Relaxed structures from a DFT study of an O vacancy holding one H in amorphous Ga2O3

They can include metastable forms and reference structures, such as a clean host or a free molecule. Learned potentials proposed many of the starting structures, and made any amorphous part.

A periodic cell (Ga72HO107, charge +1), relaxed in r2SCAN:
180
Lattice="12.9577 0 0 0 12.9577 0 0 0 12.9577" pbc="T T T"
O 3.446 0.565 0.054
Ga 9.079 2.053 0.135
H 1.664 5.605 0.106
O 8.048 7.194 0.239
O 11.689 12.387 0.248
O 10.393 9.001 0.313
Ga 8.047 11.911 0.383
O 2.932 8.183 0.585
O 4.904 10.954 0.598
Ga 3.909 2.2 0.699
O 2.328 3.267 0.682
O 0.127 7.719 0.654
Ga 0.5 11.974 0.683
O 10.569 3.031 0.756
O 8.042 3.416 0.848
Ga 6.264 3.831 0.872
Ga 9.604 4.681 0.94
O 11.435 5.528 0.912
O 5.812 8.318 0.898
O 9.148 0.496 0.988
Ga 1.422 8.717 1.472
O 6.228 5.502 1.647
O 1.033 10.437 1.585
O 9.188 11.087 1.707
O 6.866 12.317 1.847
Ga 4.31 8.314 1.864
Ga 10.575 12.461 1.913
O 5.242 2.51 2.004
Ga 12.339 6.641 2.014
Ga 8.031 7.082 2.079
Ga 10.327 9.594 2.143
Ga 1.571 4.107 2.174
O 0.749 12.769 2.316
Ga 11.367 2.908 2.384
O 9.098 5.6 2.41
Ga 5.416 11.246 2.389
O 0.274 2.877 2.521
O 0.946 5.823 2.634
O 11.594 10.927 2.564
O 11.332 1.101 2.817
O 8.989 8.51 2.808
O 4.122 6.851 2.956
O 11.703 8.062 2.96
O 4.387 9.772 2.999
O 4.556 12.795 3.011
Ga 5.757 1.26 3.236
O 2.969 4.356 3.295
O 1.925 8.348 3.268
Ga 0.388 11.116 3.29
Ga 8.061 12.18 3.278
Ga 0.502 1.253 3.374
Ga 5.691 5.95 3.354
O 10.9 3.964 3.716
Ga 2.428 6.456 3.682
O 7.121 7.044 3.701
O 7.459 1.001 3.88
O 9.758 12.343 3.889
O 2.261 1.457 4.064
O 6.868 11.005 4.058
O 2.155 11.322 4.082
Ga 9.441 4.897 4.166
Ga 2.932 9.654 4.154
Ga 3.199 12.82 4.259
Ga 3.333 2.981 4.452
Ga 10.852 0.616 4.613
O 7.973 3.842 4.573
Ga 8.763 7.974 4.602
Ga 11.824 8.623 4.684
O 4.875 1.975 4.768
O 5.283 4.929 4.817
O 0.008 10.081 4.831
O 12.689 0.434 4.901
O 9.737 6.454 5.12
O 10.148 9.303 5.073
Ga 8.244 2.08 5.175
O 2.643 6.628 5.471
O 9.925 1.665 5.768
Ga 7.275 10.696 5.794
O 4.139 12.603 5.836
Ga 6.584 4.124 5.884
O 7.706 8.726 5.872
O 3.56 9.553 5.858
O 2.848 3.824 5.974
Ga 3.965 5.476 6.121
O 11.974 7.668 6.218
O 12.776 2.825 6.342
Ga 5.515 1.023 6.373
O 6.909 2.351 6.442
Ga 0.407 1.02 6.594
O 10.23 4.326 6.587
Ga 11.018 6.037 6.609
Ga 0.461 10.493 6.605
Ga 4.424 10.995 6.66
O 8.807 11.187 6.748
O 6.712 12.587 6.656
O 4.826 7.138 6.769
Ga 10.141 9.914 6.794
Ga 6.289 8.207 6.888
O 5.939 10.066 6.933
O 1.19 12.128 6.917
O 12.82 5.579 7.139
Ga 3.173 8.127 7.093
O 1.358 8.956 7.09
Ga 11.01 2.653 7.224
O 7.349 5.134 7.206
O 11.674 10.858 7.321
O 2.063 1.515 7.39
O 4.856 4.289 7.357
Ga 0.47 7.314 7.432
Ga 3.349 2.972 7.575
Ga 0.531 3.969 7.633
O 11.832 0.846 7.651
O 4.591 1.554 7.939
Ga 7.937 12.336 8.012
Ga 9.033 4.708 8.073
O 2.248 6.802 8.091
Ga 2.472 12.821 8.098
O 9.822 8.938 8.3
O 3.799 11.554 8.295
O 10.213 6.208 8.369
O 9.532 2.85 8.48
O 2.163 4.087 8.535
Ga 11.272 12.297 8.455
O 6.924 7.992 8.639
Ga 6.145 4.713 8.688
O 4.136 8.744 8.814
O 12.243 3.3 8.868
O 9.539 12.932 8.868
O 12.578 7.925 9.021
Ga 8.248 9.157 9.253
O 7.607 10.898 9.333
O 7.112 0.598 9.439
Ga 2.778 5.675 9.459
Ga 10.718 7.62 9.469
Ga 5.458 1.508 9.62
O 7.867 4.865 9.557
O 4.828 5.893 9.612
Ga 5.391 7.682 9.666
Ga 3.69 10.312 9.662
O 1.666 12.732 9.735
Ga 9.396 1.641 9.806
O 1.867 10.002 9.806
O 5.568 3.342 9.907
O 11.906 11.782 10.149
Ga 0.962 8.411 10.195
Ga 12.514 2.547 10.471
O 9.215 8.388 10.638
Ga 0.71 11.257 10.571
O 4.25 0.549 10.651
Ga 7.577 12.162 10.672
O 11.064 1.421 10.835
O 2.102 7.067 10.758
O 2.958 4.513 10.97
O 4.732 10.718 11.096
O 1.244 2.073 11.218
Ga 8.162 4.282 11.227
O 11.51 7.049 11.228
Ga 2.402 0.599 11.274
O 8.558 2.409 11.312
Ga 4.856 4.516 11.312
O 5.987 8.102 11.329
O 0.043 9.521 11.434
Ga 10.955 12.613 11.539
O 12.775 4.137 11.574
O 9.179 12.191 11.617
Ga 1.631 3.752 11.966
O 6.663 5.021 12.003
O 9.686 4.963 12.02
Ga 11.502 5.389 12
O 1.383 12.109 12.09
O 6.641 12.684 12.144
Ga 4.799 12.349 12.216
Ga 11.893 8.459 12.39
Ga 8.749 8.711 12.385
Ga 5.738 9.661 12.43
O 4.444 6.046 12.462
Ga 2.73 6.628 12.466
O 7.578 10.156 12.472
O 5.028 3.159 12.585
Ga 6.176 6.748 12.773

A periodic cell (Ga72HO107, charge +1), relaxed in HSE06:
180
Lattice="12.9577 0 0 0 12.9577 0 0 0 12.9577" pbc="T T T"
O 3.458 0.568 0.039
Ga 9.079 2.055 0.141
H 1.667 5.604 0.105
O 8.04 7.208 0.246
O 10.393 8.994 0.311
O 11.685 12.381 0.254
Ga 8.049 11.904 0.377
O 2.926 8.173 0.589
O 4.907 10.954 0.584
Ga 3.912 2.202 0.687
O 2.334 3.271 0.681
O 0.123 7.719 0.663
Ga 0.489 11.966 0.692
O 10.559 3.033 0.776
O 8.036 3.421 0.826
Ga 6.26 3.832 0.869
Ga 9.604 4.679 0.943
O 11.433 5.534 0.917
O 5.797 8.316 0.881
O 9.148 0.494 0.981
Ga 1.423 8.711 1.474
O 6.215 5.494 1.643
O 1.02 10.426 1.586
O 9.193 11.088 1.698
O 6.87 12.3 1.839
Ga 4.308 8.308 1.859
Ga 10.571 12.463 1.916
O 5.249 2.494 1.985
Ga 12.347 6.633 2.022
Ga 8.047 7.096 2.08
Ga 10.325 9.599 2.133
Ga 1.582 4.1 2.177
O 0.736 12.754 2.326
Ga 11.382 2.913 2.389
O 9.084 5.597 2.403
Ga 5.412 11.245 2.37
O 0.286 2.869 2.523
O 0.959 5.816 2.63
O 11.589 10.923 2.567
O 11.336 1.108 2.815
O 9.011 8.508 2.82
O 4.127 6.85 2.956
O 11.716 8.048 2.971
O 4.394 9.769 2.987
O 4.561 12.786 3.006
Ga 5.753 1.254 3.226
O 2.974 4.342 3.298
Ga 5.699 5.957 3.347
O 1.939 8.347 3.263
Ga 0.385 11.099 3.289
Ga 8.058 12.185 3.27
Ga 0.508 1.246 3.373
O 10.917 4.001 3.691
Ga 2.436 6.453 3.681
O 7.121 7.059 3.682
O 7.459 1.01 3.857
O 9.758 12.362 3.869
O 2.268 1.443 4.054
Ga 2.944 9.652 4.145
O 6.877 11.021 4.062
O 2.16 11.313 4.073
Ga 9.451 4.91 4.156
Ga 3.206 12.81 4.252
Ga 3.332 2.965 4.449
Ga 10.854 0.625 4.603
O 7.995 3.849 4.575
Ga 8.76 7.979 4.613
Ga 11.822 8.617 4.688
O 4.87 1.958 4.753
O 5.31 4.942 4.819
O 12.955 10.083 4.835
O 12.685 0.466 4.907
O 9.724 6.455 5.126
O 10.153 9.288 5.101
Ga 8.24 2.082 5.155
O 2.657 6.612 5.467
O 9.923 1.678 5.744
Ga 7.267 10.717 5.797
O 4.145 12.594 5.826
Ga 6.606 4.133 5.878
O 7.684 8.741 5.859
O 3.546 9.549 5.856
O 2.873 3.812 5.967
Ga 3.984 5.471 6.114
O 11.996 7.634 6.196
Ga 5.515 1.022 6.365
O 6.903 2.355 6.41
O 12.772 2.834 6.374
Ga 0.397 1.03 6.606
O 10.235 4.331 6.599
Ga 11.019 6.036 6.619
Ga 0.447 10.49 6.609
Ga 4.398 10.992 6.66
O 6.727 12.603 6.65
O 4.826 7.151 6.761
Ga 10.131 9.923 6.806
O 8.799 11.191 6.757
Ga 6.276 8.233 6.888
O 5.926 10.086 6.921
O 1.166 12.127 6.923
Ga 3.168 8.117 7.086
O 1.348 8.958 7.095
Ga 11.005 2.654 7.215
O 7.355 5.114 7.221
O 12.809 5.58 7.187
O 11.664 10.86 7.334
O 2.058 1.506 7.4
O 4.855 4.3 7.36
Ga 0.464 7.316 7.444
O 11.815 0.843 7.644
Ga 3.347 2.973 7.569
Ga 0.517 3.973 7.673
O 4.597 1.569 7.923
Ga 7.931 12.344 8.019
Ga 9.037 4.707 8.082
O 2.243 6.81 8.094
Ga 2.437 12.809 8.11
O 9.818 8.937 8.303
O 3.766 11.546 8.289
O 10.204 6.214 8.37
O 9.549 2.851 8.482
O 2.17 4.093 8.527
Ga 11.266 12.3 8.464
O 6.916 8.015 8.634
Ga 6.144 4.702 8.691
O 4.134 8.744 8.813
O 12.253 3.283 8.9
O 9.535 12.943 8.885
O 12.572 7.93 9.029
Ga 8.249 9.161 9.255
O 7.622 10.903 9.339
O 7.084 0.583 9.431
Ga 2.785 5.679 9.451
Ga 10.714 7.62 9.471
Ga 5.444 1.504 9.61
O 7.869 4.84 9.561
O 4.832 5.897 9.606
Ga 5.392 7.684 9.662
Ga 3.684 10.307 9.66
Ga 9.442 1.656 9.816
O 1.865 10.001 9.832
O 1.654 12.727 9.752
O 5.558 3.337 9.906
Ga 0.957 8.412 10.199
O 11.904 11.784 10.156
Ga 12.528 2.544 10.5
O 4.24 0.546 10.643
O 9.216 8.391 10.636
Ga 0.705 11.253 10.589
Ga 7.585 12.178 10.666
O 2.097 7.069 10.755
O 11.082 1.413 10.852
O 2.957 4.523 10.964
O 4.725 10.713 11.091
O 1.259 2.08 11.228
Ga 8.164 4.28 11.236
O 11.507 7.042 11.232
Ga 2.399 0.597 11.282
O 8.583 2.409 11.311
Ga 4.857 4.521 11.306
O 5.988 8.103 11.322
O 0.032 9.514 11.437
Ga 10.953 12.604 11.547
O 12.778 4.132 11.598
O 9.179 12.19 11.62
Ga 1.64 3.763 11.97
O 6.664 5.025 11.997
O 9.69 4.958 12.028
Ga 11.503 5.386 12.01
O 1.368 12.116 12.102
O 6.641 12.672 12.136
Ga 4.802 12.343 12.2
O 4.447 6.052 12.445
Ga 11.893 8.447 12.394
Ga 8.75 8.71 12.381
Ga 5.742 9.661 12.42
Ga 2.735 6.63 12.454
O 7.581 10.149 12.475
O 5.023 3.174 12.585
Ga 6.176 6.749 12.766

A periodic cell (Ga72HO107, net moment 1 μB), relaxed in r2SCAN:
180
Lattice="12.9577 0 0 0 12.9577 0 0 0 12.9577" pbc="T T T"
O 3.449 0.534 0.056
Ga 9.067 2.034 0.064
H 1.675 5.549 0.172
O 11.703 12.3 0.188
O 8.012 7.197 0.258
O 10.395 8.986 0.3
Ga 8.041 11.89 0.393
O 10.579 2.971 0.564
O 4.926 10.97 0.627
Ga 0.514 11.914 0.634
Ga 3.925 2.166 0.698
O 2.354 3.229 0.657
O 0.059 7.567 0.665
O 2.844 8.145 0.671
O 8.048 3.404 0.782
O 9.175 0.453 0.856
Ga 6.278 3.802 0.889
Ga 9.724 4.638 0.885
O 5.734 8.319 0.894
O 11.562 5.041 1.532
Ga 1.303 8.617 1.564
O 0.944 10.352 1.559
O 6.222 5.479 1.66
O 9.163 11.103 1.765
Ga 4.258 8.363 1.898
O 6.878 12.386 1.875
Ga 10.627 12.557 1.882
O 5.273 2.457 2.001
Ga 11.567 3.122 2.118
Ga 1.717 4.198 2.128
Ga 12.362 6.526 2.111
Ga 8.11 6.951 2.067
Ga 10.317 9.637 2.106
O 0.872 12.722 2.252
O 9.102 5.418 2.422
Ga 5.454 11.267 2.402
O 11.604 1.202 2.466
O 0.398 3.043 2.617
O 11.557 10.969 2.582
O 1.094 5.899 2.66
O 9.128 8.375 2.768
O 4.18 6.92 3.036
O 11.871 8.068 2.965
O 4.427 9.809 3.041
O 4.578 12.763 3.109
Ga 0.522 1.278 3.217
Ga 0.379 11.113 3.248
Ga 5.737 1.257 3.297
O 3.12 4.369 3.254
O 1.978 8.409 3.341
Ga 8.127 12.246 3.276
Ga 5.713 5.948 3.369
O 10.562 3.238 3.702
Ga 2.483 6.547 3.742
O 7.205 6.984 3.683
O 9.806 12.83 3.653
O 2.284 1.468 3.988
O 7.019 10.94 4.004
O 7.361 0.925 4.068
O 2.127 11.317 4.088
Ga 9.47 4.67 4.17
Ga 2.997 9.707 4.243
Ga 10.829 1.301 4.295
Ga 3.15 12.819 4.281
Ga 3.311 2.991 4.435
Ga 8.865 7.813 4.548
O 7.923 3.781 4.658
Ga 11.84 8.645 4.675
O 12.6 0.732 4.796
O 4.88 2.047 4.808
O 12.911 10.14 4.811
O 5.306 4.986 4.865
O 9.91 6.309 4.968
O 10.123 9.271 5.058
Ga 8.195 2.03 5.304
O 2.628 6.656 5.533
Ga 7.401 10.359 5.649
O 9.876 1.628 5.873
Ga 6.534 4.101 5.947
O 7.792 8.484 5.871
O 3.667 9.674 5.932
O 4.009 12.682 5.909
O 2.84 3.855 5.954
Ga 3.956 5.491 6.139
O 11.961 7.703 6.22
Ga 5.417 1.076 6.42
O 12.697 2.919 6.394
Ga 0.345 1.098 6.517
O 6.861 2.328 6.569
O 10.214 4.34 6.601
Ga 11.037 6.042 6.604
Ga 0.461 10.551 6.556
O 8.741 11.167 6.647
Ga 4.708 11.143 6.719
O 4.805 7.131 6.81
Ga 10.156 9.947 6.767
O 1.149 12.203 6.829
O 6.391 12.501 6.845
Ga 6.339 8.071 6.912
O 6.068 9.939 6.855
O 1.373 9.009 6.996
Ga 3.209 8.231 7.128
O 7.326 5.162 7.226
O 12.816 5.635 7.183
Ga 10.949 2.634 7.251
O 11.668 10.89 7.287
O 2.005 1.566 7.35
O 4.847 4.291 7.373
Ga 0.488 7.381 7.413
Ga 3.281 3.006 7.573
O 11.864 0.902 7.711
Ga 0.461 4.006 7.708
O 4.499 1.589 7.997
Ga 7.852 12.254 7.953
Ga 2.49 12.843 7.983
Ga 9.016 4.742 8.093
O 2.238 6.926 8.16
O 10.165 6.295 8.314
O 9.794 9.029 8.302
O 3.83 11.575 8.287
Ga 11.255 12.329 8.418
O 9.483 2.868 8.482
O 2.133 4.161 8.521
Ga 6.13 4.736 8.723
O 6.936 7.944 8.672
O 4.176 8.796 8.829
O 9.48 12.896 8.767
O 12.202 3.344 8.955
O 12.575 8.012 8.981
Ga 8.211 9.169 9.265
O 7.516 10.892 9.315
Ga 10.714 7.709 9.426
O 7.14 0.644 9.451
Ga 2.758 5.715 9.482
Ga 5.456 1.536 9.632
O 7.86 4.902 9.583
O 4.799 5.914 9.623
Ga 5.379 7.694 9.691
Ga 3.675 10.359 9.66
O 1.724 12.69 9.665
Ga 9.278 1.603 9.75
O 1.86 9.976 9.781
O 5.568 3.363 9.931
O 11.907 11.755 10.097
Ga 0.95 8.398 10.207
Ga 12.468 2.482 10.52
Ga 0.71 11.249 10.514
O 9.183 8.424 10.638
O 4.281 0.554 10.67
Ga 7.57 12.169 10.653
O 10.994 1.348 10.777
O 2.065 7.047 10.807
O 2.94 4.492 10.964
Ga 11.302 5.181 11.096
O 11.464 7.052 11.135
O 4.697 10.719 11.128
Ga 2.418 0.56 11.226
O 1.241 2.011 11.196
O 8.527 2.441 11.265
Ga 8.141 4.319 11.269
Ga 4.826 4.518 11.343
O 5.985 8.109 11.344
O 0.046 9.478 11.468
Ga 10.935 12.555 11.503
O 9.176 12.075 11.554
O 12.743 4.052 11.65
Ga 1.609 3.703 11.947
O 6.621 5.05 12.004
O 1.407 12.066 12.04
O 9.646 5.109 12.052
O 6.652 12.666 12.143
Ga 4.805 12.349 12.23
Ga 11.885 8.365 12.38
Ga 8.738 8.701 12.396
O 4.405 6.052 12.481
Ga 2.683 6.614 12.522
Ga 5.72 9.659 12.45
O 7.561 10.136 12.528
O 5.037 3.148 12.598
Ga 6.137 6.751 12.803

A periodic cell (Ga72HO107, net moment 1 μB), relaxed in HSE06:
180
Lattice="12.9577 0 0 0 12.9577 0 0 0 12.9577" pbc="T T T"
O 3.476 0.54 0.04
Ga 9.071 2.04 0.085
H 1.679 5.556 0.142
O 11.699 12.281 0.212
O 8.011 7.211 0.28
O 10.385 8.981 0.308
Ga 8.047 11.89 0.367
O 10.567 2.977 0.604
O 4.929 10.964 0.59
Ga 3.941 2.171 0.681
O 2.386 3.248 0.679
O 8.038 3.417 0.75
O 0.048 7.553 0.671
O 2.842 8.138 0.651
Ga 0.502 11.895 0.667
O 9.175 0.457 0.862
Ga 6.273 3.815 0.888
Ga 9.723 4.642 0.906
O 5.725 8.319 0.86
Ga 1.3 8.602 1.538
O 11.56 5.037 1.563
O 0.933 10.334 1.584
O 6.218 5.479 1.66
O 9.165 11.116 1.751
O 6.878 12.372 1.831
Ga 4.261 8.347 1.868
Ga 10.622 12.557 1.892
O 5.267 2.474 1.986
Ga 11.568 3.134 2.145
Ga 12.38 6.511 2.125
Ga 8.138 6.979 2.091
Ga 10.297 9.65 2.106
Ga 1.727 4.173 2.156
O 0.844 12.702 2.282
O 9.103 5.433 2.431
Ga 5.455 11.271 2.366
O 11.597 1.206 2.479
O 0.405 3.021 2.612
O 11.546 10.957 2.601
O 1.112 5.875 2.652
O 9.131 8.402 2.8
O 4.185 6.919 3.022
O 11.883 8.032 2.984
O 4.417 9.808 2.996
O 4.566 12.775 3.029
Ga 0.514 1.267 3.23
Ga 8.118 12.271 3.236
Ga 5.732 1.256 3.257
O 3.119 4.359 3.283
O 1.971 8.372 3.304
Ga 0.362 11.092 3.271
Ga 5.727 5.962 3.365
O 10.571 3.263 3.722
Ga 2.502 6.519 3.731
O 7.196 7.016 3.68
O 9.8 12.828 3.65
O 7.389 0.995 3.955
O 2.283 1.449 3.991
O 6.993 11.022 4.01
O 2.135 11.316 4.083
Ga 9.477 4.707 4.193
Ga 2.966 9.691 4.153
Ga 3.178 12.813 4.24
Ga 10.818 1.301 4.287
Ga 3.322 2.962 4.438
O 7.937 3.806 4.649
Ga 8.804 7.898 4.597
Ga 11.839 8.615 4.683
O 12.589 0.751 4.806
O 4.862 1.977 4.782
O 12.932 10.104 4.829
O 5.329 4.987 4.856
O 9.836 6.356 5.01
O 10.152 9.253 5.097
Ga 8.175 2.039 5.262
O 2.656 6.63 5.524
Ga 7.295 10.675 5.745
O 9.853 1.637 5.849
O 7.71 8.684 5.834
O 4.112 12.598 5.826
Ga 6.566 4.125 5.938
O 3.568 9.558 5.859
O 2.872 3.829 5.951
Ga 3.989 5.472 6.132
O 12 7.638 6.198
Ga 5.469 1.021 6.382
O 12.696 2.917 6.429
Ga 0.334 1.094 6.521
O 6.848 2.353 6.515
O 10.206 4.345 6.575
Ga 11.023 6.038 6.61
Ga 0.439 10.514 6.587
O 6.68 12.594 6.647
Ga 4.424 11.003 6.664
O 8.79 11.197 6.718
O 4.828 7.152 6.785
Ga 10.134 9.944 6.785
O 1.129 12.173 6.842
Ga 6.293 8.213 6.874
O 5.949 10.07 6.866
Ga 3.166 8.128 7.085
O 1.349 8.982 7.063
Ga 10.935 2.629 7.19
O 7.34 5.135 7.251
O 12.786 5.606 7.252
O 11.661 10.867 7.325
O 2.004 1.536 7.35
O 4.85 4.298 7.375
Ga 0.462 7.347 7.454
Ga 3.305 2.981 7.556
O 11.843 0.884 7.687
Ga 0.461 3.987 7.761
O 4.527 1.559 7.937
Ga 7.917 12.356 7.984
Ga 9.025 4.737 8.101
O 2.227 6.857 8.138
Ga 2.389 12.832 8.055
O 10.16 6.278 8.322
O 9.798 8.994 8.303
O 3.723 11.551 8.266
Ga 11.268 12.322 8.438
O 9.55 2.887 8.484
O 2.161 4.121 8.521
O 6.91 8.027 8.628
Ga 6.138 4.713 8.723
O 4.139 8.772 8.807
O 9.523 0.001 8.854
O 12.263 3.302 9.021
O 12.563 7.991 9.013
Ga 8.22 9.192 9.255
O 7.581 10.925 9.305
O 7.063 0.595 9.406
Ga 10.695 7.689 9.44
Ga 2.779 5.689 9.47
Ga 5.426 1.514 9.6
O 7.867 4.855 9.594
O 4.815 5.913 9.611
Ga 5.384 7.697 9.656
Ga 3.657 10.325 9.653
O 1.655 12.709 9.724
Ga 9.469 1.674 9.803
O 1.845 9.979 9.833
O 5.54 3.342 9.913
O 11.899 11.745 10.125
Ga 0.936 8.396 10.227
O 4.248 0.534 10.642
Ga 12.539 2.494 10.591
O 9.17 8.423 10.634
Ga 0.693 11.236 10.572
Ga 7.585 12.203 10.633
O 11.077 1.351 10.849
O 2.071 7.049 10.786
O 2.953 4.506 10.966
Ga 11.311 5.168 11.117
O 4.696 10.707 11.096
O 11.441 7.044 11.151
Ga 2.415 0.558 11.269
O 1.29 2.035 11.262
O 8.583 2.434 11.264
Ga 8.158 4.314 11.289
Ga 4.842 4.518 11.331
O 5.985 8.103 11.317
O 0.031 9.463 11.492
Ga 10.935 12.54 11.53
O 9.174 12.093 11.57
O 12.772 4.067 11.707
Ga 1.638 3.746 11.987
O 6.629 5.055 11.992
O 9.653 5.106 12.077
O 1.398 12.063 12.083
O 6.65 12.664 12.117
Ga 4.814 12.338 12.198
Ga 11.867 8.346 12.395
Ga 8.733 8.698 12.391
Ga 5.729 9.656 12.42
O 4.42 6.052 12.468
Ga 2.704 6.616 12.489
O 7.565 10.132 12.521
O 5.048 3.158 12.589
Ga 6.15 6.753 12.788

A periodic cell (Ga72HO107, charge -1), relaxed in r2SCAN:
180
Lattice="12.9577 0 0 0 12.9577 0 0 0 12.9577" pbc="T T T"
H 1.546 6.053 0.048
O 3.504 0.493 0.051
Ga 9.148 2.115 0.092
O 11.706 12.296 0.159
O 8.024 7.213 0.254
O 10.366 9.098 0.34
Ga 7.993 11.931 0.409
O 2.912 8.4 0.567
O 4.948 10.953 0.637
O 8.078 3.515 0.671
O 0.06 7.898 0.658
Ga 0.525 11.926 0.688
O 9.16 0.493 0.798
Ga 6.271 3.85 0.836
O 11.377 5.686 0.834
Ga 4.106 1.965 0.933
O 10.603 3.031 0.856
O 5.77 8.314 0.929
Ga 9.689 4.702 0.961
Ga 1.381 8.834 1.51
O 6.199 5.515 1.623
O 0.974 10.534 1.748
Ga 10.615 12.514 1.716
O 5.712 2.301 1.841
Ga 1.549 4.219 1.849
O 9.198 11.189 1.794
Ga 4.25 8.39 1.887
O 6.885 12.333 1.911
Ga 12.309 6.741 1.972
Ga 8.065 7.126 2.092
Ga 10.37 9.647 2.22
O 0.559 12.943 2.208
O 2.89 2.224 2.264
O 9.087 5.616 2.409
Ga 11.373 2.747 2.533
O 0.26 2.924 2.46
Ga 5.428 11.243 2.457
O 0.855 5.911 2.584
O 11.532 11.084 2.673
Ga 1.281 1.475 2.823
O 8.982 8.58 2.845
O 10.884 0.998 2.891
O 11.652 8.16 2.943
O 4.107 6.912 2.953
O 4.306 9.833 3.031
O 4.552 12.813 3.016
Ga 5.891 1.174 3.24
O 2.812 4.539 3.228
Ga 5.675 6.019 3.323
O 1.9 8.363 3.263
Ga 8.132 12.073 3.334
Ga 2.382 6.425 3.642
Ga 0.228 11.497 3.566
O 10.935 4.041 3.654
O 7.127 7.073 3.688
O 7.573 0.939 3.904
Ga 2.785 9.753 4.128
O 6.797 10.98 4.062
O 2.121 11.469 4.068
Ga 3.297 2.993 4.205
Ga 9.454 4.893 4.159
Ga 3.263 12.885 4.35
O 2.073 1.367 4.512
O 9.523 11.989 4.481
O 7.996 3.826 4.557
Ga 8.782 7.974 4.635
Ga 10.782 0.291 4.655
O 4.855 1.949 4.659
Ga 11.914 8.597 4.696
O 5.316 4.95 4.767
O 12.588 12.917 4.84
O 0.098 10.04 4.868
O 9.71 6.433 5.144
Ga 8.31 2.067 5.157
O 10.232 9.191 5.176
O 2.65 6.647 5.447
O 9.994 1.634 5.683
O 2.945 3.795 5.83
O 3.447 9.595 5.839
Ga 7.274 10.76 5.812
Ga 6.595 4.13 5.86
O 7.7 8.753 5.866
O 4.25 12.582 5.853
O 12.16 7.414 6.046
Ga 3.973 5.457 6.061
Ga 0.482 0.931 6.3
Ga 5.563 1.017 6.332
O 12.808 2.76 6.252
O 6.924 2.347 6.384
O 10.243 4.272 6.533
Ga 11.065 5.942 6.591
O 6.813 12.613 6.626
O 4.836 7.154 6.713
Ga 0.486 10.439 6.657
Ga 4.354 10.966 6.691
Ga 10.141 9.895 6.84
Ga 6.281 8.241 6.884
O 5.902 10.087 6.91
O 8.749 11.059 6.938
O 1.245 12.07 6.923
Ga 3.147 8.07 6.995
Ga 11.039 2.554 7.08
O 7.364 5.096 7.219
O 1.345 8.883 7.162
O 2.055 1.504 7.335
O 4.894 4.284 7.312
O 12.798 5.439 7.318
O 11.867 0.763 7.436
Ga 3.373 2.939 7.444
Ga 0.511 7.175 7.427
O 11.695 10.79 7.37
Ga 0.567 3.799 7.654
O 4.63 1.565 7.886
O 2.29 6.698 8.019
Ga 9.039 4.66 8.057
Ga 7.943 12.351 8.058
Ga 2.418 12.857 8.145
O 10.211 6.162 8.348
O 9.811 8.888 8.332
O 3.775 11.592 8.325
O 9.613 2.834 8.421
Ga 11.303 12.322 8.386
O 2.236 4.021 8.482
O 6.898 8.008 8.642
Ga 6.116 4.679 8.717
O 4.124 8.748 8.794
O 9.574 0.016 8.876
O 12.361 3.06 8.886
O 12.563 7.881 8.964
Ga 8.224 9.175 9.271
O 7.058 0.581 9.425
Ga 10.705 7.594 9.444
O 7.559 10.905 9.381
Ga 2.743 5.636 9.46
Ga 5.412 1.506 9.599
O 7.85 4.762 9.566
O 4.802 5.881 9.608
Ga 5.36 7.678 9.675
O 1.833 10.098 9.749
Ga 3.677 10.303 9.653
Ga 9.536 1.701 9.803
O 1.606 12.882 9.779
O 5.461 3.333 9.972
Ga 0.926 8.49 10.102
O 11.915 11.834 10.093
O 4.227 0.539 10.635
Ga 12.628 2.562 10.576
O 2.164 7.231 10.639
Ga 0.707 11.339 10.564
O 9.164 8.406 10.668
Ga 7.576 12.205 10.682
O 11.111 1.444 10.909
O 2.798 4.573 11.039
O 4.688 10.68 11.124
O 11.463 7.13 11.204
Ga 2.416 0.67 11.339
O 8.59 2.396 11.262
Ga 8.122 4.269 11.282
O 5.992 8.107 11.335
Ga 4.694 4.53 11.368
O 12.949 9.581 11.352
O 1.266 2.138 11.517
O 12.753 4.234 11.517
Ga 10.922 12.597 11.478
O 9.186 12.069 11.573
Ga 11.47 5.451 11.939
O 9.685 4.95 11.999
O 6.56 4.982 12.001
O 1.422 12.101 12.103
Ga 4.791 12.294 12.203
O 6.625 12.696 12.152
Ga 1.546 3.914 12.325
O 4.381 6.156 12.424
Ga 2.704 6.859 12.398
Ga 11.845 8.556 12.36
Ga 8.729 8.74 12.412
Ga 5.724 9.638 12.469
O 7.553 10.164 12.573
O 4.699 3.337 12.817
Ga 6.133 6.74 12.814
